Relaxed point defects in MnKO4 (I-42m)

Each is one defect in a periodic cell, named by the atoms that it adds and removes. Nearby atoms may have rearranged, and its site needn't be the most stable one. Unless it was free, the lattice is the bulk crystal's, which may come from another functional.

One O vacancy (K12Mn12O47), relaxed in r2SCAN:
71
Lattice="-2.7702 -2.7702 -10.3465 0 -11.0808 0 -11.0808 16.6212 0" pbc="T T T"
K -5.512 -5.509 -10.294
K -11.074 0.008 -10.344
K -5.54 -0.009 -10.34
Mn -8.298 2.777 -10.337
Mn -13.847 8.331 -10.337
O -3.701 -9.197 -9.416
O -7.412 -1.885 -9.418
O -9.196 1.841 -9.409
O -7.397 3.706 -9.403
O -9.255 7.37 -9.436
O -12.924 9.23 -9.395
O -3.657 -3.66 -9.289
O -10.27 4.518 -7.903
O -12.097 6.351 -7.905
O -4.663 -6.497 -7.786
O -6.494 -4.662 -7.784
O -10.19 -0.905 -7.817
O -4.537 -0.857 -7.82
O -6.451 0.893 -7.824
O -11.942 12.087 -7.814
Mn -11.149 5.47 -6.97
K -2.757 -8.304 -6.892
Mn -5.576 -5.577 -6.855
K -8.319 -2.76 -6.925
Mn -5.503 0.01 -6.892
K -8.309 2.758 -6.898
Mn -11.076 11.121 -6.886
K -2.846 -2.841 -6.827
O -10.204 6.414 -6.1
O -6.387 -0.954 -5.979
O -12.038 4.586 -5.984
O -12.039 10.235 -5.973
O -4.656 -4.661 -5.926
O -10.132 0.909 -5.937
O -4.635 0.958 -5.946
O -6.489 4.592 -5.918
O -1.815 -9.176 -4.383
O -3.708 -7.405 -4.38
O -7.422 1.813 -4.391
O -9.197 3.703 -4.382
O -7.38 7.411 -4.424
O -9.208 9.25 -4.43
O -1.85 -3.681 -4.336
O -3.689 -1.857 -4.341
K -5.525 0.019 -3.453
Mn -8.3 2.762 -3.455
K -11.047 5.571 -3.5
Mn -8.295 8.332 -3.497
Mn -2.762 -8.291 -3.45
Mn -2.758 -2.755 -3.406
K -5.531 5.556 -3.422
K -11.07 11.087 -3.438
O -9.218 7.417 -2.573
O -7.382 9.241 -2.556
O -1.879 -7.343 -2.52
O -3.661 -3.664 -2.455
O -1.833 -1.82 -2.501
O -3.649 1.844 -2.52
O -9.235 1.877 -2.513
O -7.345 3.65 -2.537
O -0.852 -10.015 -0.892
O -0.893 -4.586 -0.922
O -4.638 -0.94 -0.938
O -6.462 0.9 -0.944
O -10.009 4.69 -0.891
O -4.598 4.65 -0.925
O -6.463 6.451 -0.918
O -10.168 10.175 -0.92
Mn -0.174 -0.177 -0.172
K -8.339 8.288 -0.078
Mn -5.557 -0.024 -0.011
